Relaxed point defects in ThLaNi4 (Cmmm)

Each is one defect in a periodic cell, named by the atoms that it adds and removes. Nearby atoms may have rearranged, and its site needn't be the most stable one. Unless it was free, the lattice is the bulk crystal's, which may come from another functional.

One interstitial H atom (HLa2Ni8Th2), relaxed in r2SCAN with the lattice free:
13
Lattice="0.0001 -5.4597 -0.0001 -7.0986 -8.1896 -0.0037 -14.2005 -16.3791 -5.736" pbc="T T T"
Ni -14.246 -20.464 -4.488
Ni -14.246 -17.598 -4.488
Ni -12.98 -19.031 -2.881
La -12.239 -16.301 -2.883
La -9.302 -13.571 -2.874
Ni -8.308 -10.841 -2.879
H -9.823 -16.301 -2.661
Ni -7.136 -12.277 -1.265
Ni -7.136 -9.405 -1.265
Th -5.02 -10.841 -0.007
Ni -5.344 -8.111 -0.009
Ni -1.823 -5.382 -0.007
Th -2.136 -2.652 -0.017
